Relaxed crystal structures

LiAlO2 (R-3m), relaxed in PBEsol:
{"group": "R-3m", "cell": {"a": 2.802, "c": 14.189}, "sites": [["Li", "3a", 0, 0, 0], ["Al", "3b", 0, 0, 0.5], ["O", "6c", 0, 0, 0.2388]]}

Li3SbO4 (I-43m), relaxed in r2SCAN:
{"group": "I-43m", "cell": {"a": 8.451}, "sites": [["Sb", "8c", 0.1382, 0.1382, 0.1382], ["Li", "24g", 0.3787, 0.3787, 0.0975], ["O", "8c", 0.8893, 0.8893, 0.8893], ["O", "24g", 0.1218, 0.1218, 0.3631]]}

NaLi3WO5 (P-1), relaxed in r2SCAN:
{"group": "P-1", "cell": {"a": 5.21, "b": 8.029, "c": 5.252, "alpha": 100.34, "beta": 103.22, "gamma": 105.99}, "sites": [["W", "2i", 0.2132, 0.2023, 0.0895], ["O", "2i", 0.1648, 0.9564, 0.8706], ["O", "2i", 0.5541, 0.3106, 0.0458], ["O", "2i", 0.1613, 0.4001, 0.2849], ["O", "2i", 0.3899, 0.1431, 0.4047], ["O", "2i", 0, 0.2326, 0.7626], ["Li", "1c", 0, 0.5, 0], ["Li", "1b", 0, 0, 0.5], ["Li", "2i", 0.7921, 0.2525, 0.3719], ["Na", "2i", 0.3953, 0.4043, 0.6899], ["Li", "2i", 0.6117, 0.1044, 0.7665]]}

Li3MgTaO5 (P-1), relaxed in PBEsol:
{"group": "P-1", "cell": {"a": 5.281, "b": 7.69, "c": 5.132, "alpha": 104.28, "beta": 102.28, "gamma": 105.41}, "sites": [["Ta", "2i", 0.2189, 0.2118, 0.0999], ["O", "2i", 0.1602, 0.944, 0.8547], ["O", "2i", 0.5654, 0.3336, 0.0558], ["O", "2i", 0.1728, 0.4335, 0.3426], ["O", "2i", 0.4158, 0.1597, 0.429], ["O", "2i", 0.0094, 0.2502, 0.7624], ["Li", "1c", 0, 0.5, 0], ["Li", "1b", 0, 0, 0.5], ["Mg", "2i", 0.8043, 0.299, 0.414], ["Li", "2i", 0.3861, 0.3884, 0.7067], ["Li", "2i", 0.6151, 0.1102, 0.7721]]}

Li3VO4 (Pmn21), relaxed in PBEsol:
{"group": "Pmn2_1", "cell": {"a": 6.288, "b": 5.418, "c": 4.921}, "sites": [["Li", "4b", 0.2474, 0.3319, 0.987], ["Li", "2a", 0.5, 0.8334, 0.9865], ["V", "2a", 0, 0.8301, -0.0038], ["O", "4b", 0.2248, 0.6802, 0.8868], ["O", "2a", 0, 0.1311, 0.8883], ["O", "2a", 0.5, 0.1727, 0.8437]]}

Li4WO5 (C2/c), relaxed in r2SCAN:
{"group": "C2/c", "cell": {"a": 8.896, "b": 5.86, "c": 7.913, "beta": 98.6}, "sites": [["Li", "8f", 0.1142, 0.1632, 0.4427], ["Li", "8f", 0.1967, 0.3253, 0.1484], ["W", "4e", 0, 0.6657, 0.25], ["O", "4e", 0, 0.3514, 0.25], ["O", "8f", 0.0941, 0.1756, 0.9348], ["O", "8f", 0.1849, 0.3372, 0.6547]]}
